Relaxed structures from a DFT study of the aqueous cleavage of the Si-O bond of SiF3-OSiF3 (a cluster model of SiO2) by HF with H3O⁺; 3 further explicit waters, its parts already together

They can include metastable forms and fragments. Learned potentials proposed many of the starting structures.

The reactants' complex (7 F, 10 H, 5 O and 2 Si atoms, charge +1, singlet), relaxed in B3LYP-D4 in a continuum of water:
24
pbc="F F F"
F -0.575 -1.866 -2.751
Si 0.223 -1.665 -1.398
F 1.094 -0.368 -1.595
F 1.164 -2.922 -1.243
O -0.827 -1.536 -0.207
Si -1.707 -1.89 1.073
F -1.748 -3.466 1.24
F -1.102 -1.329 2.416
F -3.204 -1.425 0.909
F -1.685 0.971 0.998
O 1.138 2.537 -0.903
O 1.857 -1.118 1.046
O -1.527 1.942 -1.155
O 0.871 1.227 1.334
H -0.124 1.105 1.331
H 1.767 2.156 -1.538
H 1.369 3.479 -0.835
H -1.66 1.379 0.004
H 2.8 -1.099 0.811
H 1.807 -1.659 1.85
H -0.567 2.172 -1.238
H -1.735 1.333 -1.883
H 1.297 0.292 1.249
H 1.075 1.748 0.485

The products' complex (7 F, 10 H, 5 O and 2 Si atoms, charge +1, singlet), relaxed in B3LYP-D4 in a continuum of water:
24
pbc="F F F"
F -1.943 -1.986 -0.34
Si -2.582 -0.538 -0.382
F -2.984 -0.206 -1.873
F -3.923 -0.633 0.459
O -1.611 0.605 0.168
Si 1.331 -1.308 -1.769
F 0.915 -2.918 -1.925
F 2.599 -1.491 -2.765
F -0.081 -0.832 -2.422
F 1.763 0.36 -1.601
O 1.815 0.308 1.661
O 1.494 -1.44 -0.11
O -0.588 0.75 2.543
O 0.054 2.152 -1.073
H 0.794 1.499 -1.297
H -1.278 0.639 1.126
H 0.896 0.522 2.043
H 2.179 1.125 1.273
H 1.326 -2.316 0.272
H 1.698 -0.4 0.9
H -0.878 0.073 3.179
H -0.739 1.607 2.98
H -0.663 1.611 -0.596
H 0.406 2.817 -0.449

An intermediate (7 F, 10 H, 5 O and 2 Si atoms, charge +1, singlet), relaxed in B3LYP-D4 in a continuum of water:
24
pbc="F F F"
F -3.283 0.473 2.373
Si -2.177 0.733 1.266
F -1.619 2.195 1.514
F -2.937 0.76 -0.124
O -1.063 -0.396 1.249
Si 0.11 -0.998 2.272
F -0.217 -2.178 3.334
F 1.63 -0.424 2.117
F -0.228 0.165 3.433
F 0.48 -2.201 1.112
O 2.264 0.687 -0.434
O 0.004 1.672 -1.15
O 1.227 -1.559 -1.279
O -0.82 -0.401 -2.433
H 0.911 -1.911 -0.396
H 2.34 0.549 0.53
H 0.943 1.387 -0.852
H 3.102 1.077 -0.735
H 0.068 2.489 -1.678
H -0.373 0.92 -1.734
H 1.762 -0.731 -1.047
H 0.41 -1.223 -1.775
H -1.703 -0.702 -2.157
H -0.831 -0.381 -3.406

An intermediate (7 F, 10 H, 5 O and 2 Si atoms, charge +1, singlet), relaxed in B3LYP-D4 in a continuum of water:
24
pbc="F F F"
F 0.157 3.279 -1.433
Si 0.568 2.083 -0.467
F 2.102 1.793 -0.773
F 0.528 2.681 1.006
O -0.291 0.783 -0.659
Si -1.887 0.212 -0.296
F -1.591 0.077 1.376
F -1.307 -1.387 -0.547
F -3.429 -0.4 -0.167
F -2.452 1.782 -0.142
O -2.227 0.274 -2.189
O 1.103 -2.015 -0.972
O 2.422 -1.043 1.015
O 0.555 -0.389 2.663
H -0.3 -0.235 2.148
H 1.307 -0.644 2.011
H -1.73 0.92 -2.721
H -3.161 0.335 -2.456
H 0.139 -1.734 -0.825
H 1.671 -1.618 -0.216
H 3.02 -1.705 1.405
H 2.987 -0.286 0.776
H 0.414 -1.134 3.279
H 1.405 -1.631 -1.817

An intermediate (7 F, 10 H, 5 O and 2 Si atoms, charge +1, singlet), relaxed in B3LYP-D4 in a continuum of water:
24
pbc="F F F"
F 2.964 -0.259 1.612
Si 1.588 -0.263 2.384
F 1.365 -1.74 2.909
F 1.718 0.662 3.654
O 0.321 0.114 1.447
Si 0.106 1.893 0.544
F 1.582 2.179 1.274
F -1.213 1.205 -0.171
F -0.743 2.386 1.874
F 0.038 3.332 -0.251
O -1.064 -2.079 -1.666
O -1.473 -1.578 0.854
O 1.1 1.109 -0.824
O -0.2 0.023 -2.845
H -0.417 -0.585 1.238
H 0.349 -0.192 -3.62
H -1.25 -1.874 -0.685
H -1.897 -2.375 -2.079
H -1.416 -2.392 1.385
H -2.36 -1.212 1.023
H 0.629 0.755 -1.636
H 1.935 1.531 -1.087
H -0.743 -1.228 -2.153
H -0.918 0.589 -3.18
